Relaxed structures from a DFT study of CH2CHCHCHCHCH adsorbed on Cu(111)

They can include metastable forms and reference structures, such as a clean host or a free molecule. Learned potentials proposed many of the starting structures, and made any amorphous part.

A slab (C6Cu64H7), relaxed in rev-vdW-DF2 with the first 32 atoms held:
77
Lattice="10.2041 0 0 -5.102 8.837 0 0 0 22.5" pbc="T T F"
Cu 1.276 0.736 6
Cu 3.826 0.736 6
Cu 6.378 0.736 6
Cu 8.929 0.736 6
Cu 0 2.946 6
Cu 2.551 2.946 6
Cu 5.102 2.946 6
Cu 7.653 2.946 6
Cu -1.276 5.155 6
Cu 1.275 5.155 6
Cu 3.826 5.155 6
Cu 6.378 5.155 6
Cu -2.551 7.364 6
Cu 0 7.364 6
Cu 2.551 7.364 6
Cu 5.102 7.364 6
Cu 0 0 8.083
Cu 2.551 0 8.083
Cu 5.102 0 8.083
Cu 7.653 0 8.083
Cu -1.276 2.209 8.083
Cu 1.275 2.209 8.083
Cu 3.826 2.209 8.083
Cu 6.378 2.209 8.083
Cu -2.551 4.418 8.083
Cu 0 4.418 8.083
Cu 2.551 4.418 8.083
Cu 5.102 4.418 8.083
Cu -3.827 6.628 8.083
Cu -1.276 6.628 8.083
Cu 1.276 6.628 8.083
Cu 3.826 6.628 8.083
Cu 2.517 1.489 10.143
Cu 5.054 1.482 10.146
Cu 7.623 1.494 10.125
Cu -1.314 3.697 10.134
Cu 1.244 3.697 10.133
Cu 3.8 3.693 10.124
Cu 6.349 3.702 10.129
Cu -0.032 5.907 10.132
Cu -1.318 8.119 10.143
Cu 0.003 1.483 10.162
Cu -2.582 5.944 10.178
Cu 2.516 5.934 10.17
Cu 5.074 5.928 10.156
Cu -3.862 8.127 10.206
Cu 1.271 8.115 10.163
Cu 3.794 8.104 10.2
Cu 8.885 0.818 12.148
Cu 3.77 5.133 12.148
Cu 3.8 0.775 12.207
Cu 6.332 0.787 12.178
Cu -0.056 2.999 12.203
Cu 2.507 3.014 12.176
Cu 5.062 2.972 12.193
Cu 7.604 2.975 12.212
Cu 6.338 5.145 12.176
Cu -1.312 5.163 12.198
Cu 1.206 5.16 12.185
Cu -0.036 7.37 12.166
Cu 1.238 0.851 12.313
Cu -2.549 7.366 12.311
Cu 5.044 7.358 12.254
Cu 2.448 7.389 12.38
C 2.328 0.105 13.787
H 3.225 0.586 14.234
C 4.584 7.753 14.335
H 9.679 0.01 14.425
C 5.822 7.088 14.411
C 3.322 7.058 14.465
C -3.098 7.756 14.456
H 3.372 5.967 14.575
C 2.084 7.675 14.561
H 5.806 6.029 14.696
H 2.012 8.759 14.676
H 1.204 7.092 14.833
H -2.379 7.317 15.162

A slab (C6Cu64H7), relaxed in rev-vdW-DF2 with the first 32 atoms held:
77
Lattice="10.2041 0 0 -5.102 8.837 0 0 0 22.5" pbc="T T F"
Cu 1.276 0.736 6
Cu 3.826 0.736 6
Cu 6.378 0.736 6
Cu 8.929 0.736 6
Cu 0 2.946 6
Cu 2.551 2.946 6
Cu 5.102 2.946 6
Cu 7.653 2.946 6
Cu -1.276 5.155 6
Cu 1.275 5.155 6
Cu 3.826 5.155 6
Cu 6.378 5.155 6
Cu -2.551 7.364 6
Cu 0 7.364 6
Cu 2.551 7.364 6
Cu 5.102 7.364 6
Cu 0 0 8.083
Cu 2.551 0 8.083
Cu 5.102 0 8.083
Cu 7.653 0 8.083
Cu -1.276 2.209 8.083
Cu 1.275 2.209 8.083
Cu 3.826 2.209 8.083
Cu 6.378 2.209 8.083
Cu -2.551 4.418 8.083
Cu 0 4.418 8.083
Cu 2.551 4.418 8.083
Cu 5.102 4.418 8.083
Cu -3.827 6.628 8.083
Cu -1.276 6.628 8.083
Cu 1.276 6.628 8.083
Cu 3.826 6.628 8.083
Cu -0.034 1.481 10.141
Cu 2.525 1.496 10.138
Cu 7.617 1.497 10.149
Cu -1.314 3.695 10.149
Cu 1.251 3.697 10.13
Cu -0.023 5.911 10.126
Cu -3.852 8.124 10.133
Cu -1.304 8.125 10.12
Cu 5.066 1.506 10.159
Cu 3.818 3.704 10.187
Cu 6.337 3.706 10.168
Cu -2.595 5.905 10.162
Cu 2.534 5.92 10.183
Cu 5.079 5.889 10.176
Cu 1.261 8.107 10.155
Cu 3.78 8.091 10.17
Cu 6.32 0.74 12.171
Cu 1.232 0.769 12.209
Cu 3.767 0.757 12.194
Cu 8.891 0.755 12.183
Cu 2.495 2.95 12.181
Cu -0.039 2.953 12.203
Cu 7.637 2.969 12.214
Cu -1.275 5.189 12.185
Cu 1.204 5.153 12.168
Cu 3.765 5.2 12.241
Cu -2.575 7.416 12.188
Cu -0.086 7.394 12.165
Cu 5.111 7.411 12.165
Cu 5.054 2.913 12.346
Cu 6.419 5.196 12.287
Cu 2.454 7.43 12.358
C 6.164 3.635 13.804
H 7.002 3.053 14.247
C 6.043 4.886 14.431
C 3.551 5.335 14.38
C 4.896 5.761 14.402
H 3.344 4.273 14.546
C 2.435 6.245 14.462
C 2.5 7.643 14.502
H 1.45 5.778 14.579
H 5.094 6.808 14.663
H 3.444 8.154 14.7
H 1.602 8.197 14.781
H 6.866 5.238 15.07

A slab (C6Cu64H7), relaxed in rev-vdW-DF2 with the first 32 atoms held:
77
Lattice="10.2041 0 0 -5.102 8.837 0 0 0 22.5" pbc="T T F"
Cu 1.276 0.736 6
Cu 3.826 0.736 6
Cu 6.378 0.736 6
Cu 8.929 0.736 6
Cu 0 2.946 6
Cu 2.551 2.946 6
Cu 5.102 2.946 6
Cu 7.653 2.946 6
Cu -1.276 5.155 6
Cu 1.275 5.155 6
Cu 3.826 5.155 6
Cu 6.378 5.155 6
Cu -2.551 7.364 6
Cu 0 7.364 6
Cu 2.551 7.364 6
Cu 5.102 7.364 6
Cu 0 0 8.083
Cu 2.551 0 8.083
Cu 5.102 0 8.083
Cu 7.653 0 8.083
Cu -1.276 2.209 8.083
Cu 1.275 2.209 8.083
Cu 3.826 2.209 8.083
Cu 6.378 2.209 8.083
Cu -2.551 4.418 8.083
Cu 0 4.418 8.083
Cu 2.551 4.418 8.083
Cu 5.102 4.418 8.083
Cu -3.827 6.628 8.083
Cu -1.276 6.628 8.083
Cu 1.276 6.628 8.083
Cu 3.826 6.628 8.083
Cu 5.072 1.49 10.132
Cu 7.63 1.487 10.135
Cu 3.806 3.7 10.127
Cu 6.351 3.723 10.147
Cu -2.588 5.928 10.142
Cu -0.022 5.916 10.137
Cu 2.522 5.906 10.139
Cu 5.071 5.909 10.133
Cu 1.248 8.13 10.134
Cu -0.015 1.502 10.189
Cu 2.503 1.478 10.161
Cu -1.281 3.684 10.17
Cu 1.227 3.692 10.168
Cu -3.869 8.114 10.193
Cu -1.332 8.107 10.178
Cu 3.821 8.103 10.166
Cu 2.552 2.992 12.148
Cu 8.865 0.75 12.171
Cu 3.814 0.787 12.185
Cu 6.337 0.769 12.208
Cu 5.073 2.973 12.195
Cu 7.598 2.973 12.178
Cu -1.305 5.199 12.158
Cu 1.233 5.205 12.2
Cu 3.751 5.152 12.176
Cu 6.341 5.168 12.212
Cu -0.021 7.401 12.199
Cu 2.479 7.385 12.194
Cu 1.247 0.773 12.253
Cu 4.982 7.307 12.289
Cu -2.544 7.388 12.309
Cu -0.025 3.032 12.372
C 6.203 6.8 13.765
H 6.337 5.807 14.244
C 0.25 0.89 14.29
H 9.643 0.153 14.367
C 1.57 0.378 14.382
C 0.734 3.369 14.449
C -3.26 7.79 14.427
C -0.131 2.273 14.46
H 1.817 3.228 14.494
H -1.186 2.446 14.697
H 2.35 1.039 14.774
H 0.375 4.343 14.783
H -2.491 7.494 15.156

A slab (C6Cu64H7), relaxed in rev-vdW-DF2 with the first 32 atoms held:
77
Lattice="10.2041 0 0 -5.102 8.837 0 0 0 22.5" pbc="T T F"
Cu 1.276 0.736 6
Cu 3.826 0.736 6
Cu 6.378 0.736 6
Cu 8.929 0.736 6
Cu 0 2.946 6
Cu 2.551 2.946 6
Cu 5.102 2.946 6
Cu 7.653 2.946 6
Cu -1.276 5.155 6
Cu 1.275 5.155 6
Cu 3.826 5.155 6
Cu 6.378 5.155 6
Cu -2.551 7.364 6
Cu 0 7.364 6
Cu 2.551 7.364 6
Cu 5.102 7.364 6
Cu 0 0 8.083
Cu 2.551 0 8.083
Cu 5.102 0 8.083
Cu 7.653 0 8.083
Cu -1.276 2.209 8.083
Cu 1.275 2.209 8.083
Cu 3.826 2.209 8.083
Cu 6.378 2.209 8.083
Cu -2.551 4.418 8.083
Cu 0 4.418 8.083
Cu 2.551 4.418 8.083
Cu 5.102 4.418 8.083
Cu -3.827 6.628 8.083
Cu -1.276 6.628 8.083
Cu 1.276 6.628 8.083
Cu 3.826 6.628 8.083
Cu 5.08 1.492 10.132
Cu -1.289 3.699 10.146
Cu 3.788 3.701 10.149
Cu 6.347 3.712 10.118
Cu -2.579 5.914 10.134
Cu 5.054 5.906 10.144
Cu -3.85 8.128 10.139
Cu -1.307 8.107 10.133
Cu 1.237 8.11 10.134
Cu -0.05 1.482 10.179
Cu 2.523 1.523 10.166
Cu 7.639 1.479 10.172
Cu 1.261 3.699 10.195
Cu -0.002 5.885 10.189
Cu 2.512 5.899 10.156
Cu 3.797 8.139 10.17
Cu 3.811 0.733 12.178
Cu 6.312 0.741 12.202
Cu 1.257 0.75 12.172
Cu -0.074 2.957 12.185
Cu 5.111 2.959 12.168
Cu 7.584 3.001 12.157
Cu -1.351 5.19 12.208
Cu 3.812 5.193 12.213
Cu 6.335 5.188 12.198
Cu -2.594 7.386 12.209
Cu -0.058 7.38 12.213
Cu 2.478 7.389 12.153
Cu 5.073 7.381 12.171
Cu 2.604 2.951 12.299
Cu 8.824 0.731 12.383
Cu 1.179 5.174 12.374
C 2.305 4.523 13.835
H 3.038 5.271 14.212
C 0.218 2.192 14.36
H -0.293 3.17 14.359
C -0.583 1.008 14.504
C 8.229 0.973 14.504
C 1.611 2.169 14.541
C 2.497 3.29 14.492
H 7.658 1.903 14.573
H -0.041 0.074 14.694
H 7.709 0.067 14.817
H 2.049 1.227 14.891
H 3.427 3.151 15.062

A slab (C6Cu64H7), relaxed in rev-vdW-DF2 with the first 32 atoms held:
77
Lattice="10.2041 0 0 -5.102 8.837 0 0 0 22.5" pbc="T T F"
Cu 1.276 0.736 6
Cu 3.826 0.736 6
Cu 6.378 0.736 6
Cu 8.929 0.736 6
Cu 0 2.946 6
Cu 2.551 2.946 6
Cu 5.102 2.946 6
Cu 7.653 2.946 6
Cu -1.276 5.155 6
Cu 1.275 5.155 6
Cu 3.826 5.155 6
Cu 6.378 5.155 6
Cu -2.551 7.364 6
Cu 0 7.364 6
Cu 2.551 7.364 6
Cu 5.102 7.364 6
Cu 0 0 8.083
Cu 2.551 0 8.083
Cu 5.102 0 8.083
Cu 7.653 0 8.083
Cu -1.276 2.209 8.083
Cu 1.275 2.209 8.083
Cu 3.826 2.209 8.083
Cu 6.378 2.209 8.083
Cu -2.551 4.418 8.083
Cu 0 4.418 8.083
Cu 2.551 4.418 8.083
Cu 5.102 4.418 8.083
Cu -3.827 6.628 8.083
Cu -1.276 6.628 8.083
Cu 1.276 6.628 8.083
Cu 3.826 6.628 8.083
Cu 2.519 1.491 10.129
Cu -1.313 3.695 10.142
Cu 1.237 3.698 10.143
Cu -0.027 5.908 10.132
Cu 2.527 5.908 10.13
Cu -3.862 8.11 10.136
Cu -1.299 8.114 10.132
Cu 1.248 8.126 10.143
Cu -0.041 1.484 10.153
Cu 5.076 1.509 10.153
Cu 7.633 1.501 10.167
Cu 3.821 3.693 10.161
Cu -2.6 5.9 10.159
Cu 5.079 5.895 10.152
Cu 3.787 8.143 10.169
Cu 6.353 3.702 10.252
Cu 1.265 0.74 12.175
Cu 3.761 0.735 12.17
Cu 6.314 0.721 12.169
Cu -0.014 2.984 12.212
Cu 2.497 2.955 12.173
Cu -1.296 5.221 12.172
Cu 1.232 5.184 12.198
Cu 3.755 5.181 12.18
Cu -2.579 7.408 12.197
Cu -0.04 7.381 12.201
Cu 2.501 7.369 12.197
Cu 5.057 7.408 12.174
Cu 8.897 0.701 12.336
Cu 5.029 2.944 12.301
Cu 7.678 3.013 12.256
Cu 6.334 5.262 12.322
C 8.891 2.005 13.794
H 6.274 1.057 14.259
C 6.409 2.155 14.28
H -0.371 2.327 14.282
C 7.769 2.608 14.394
C 5.233 2.922 14.517
C 6.112 5.335 14.46
C 5.119 4.34 14.575
H 4.322 2.361 14.741
H 4.093 4.705 14.719
H 7.156 5.124 14.687
H 5.805 6.356 14.699
H 7.94 3.439 15.09
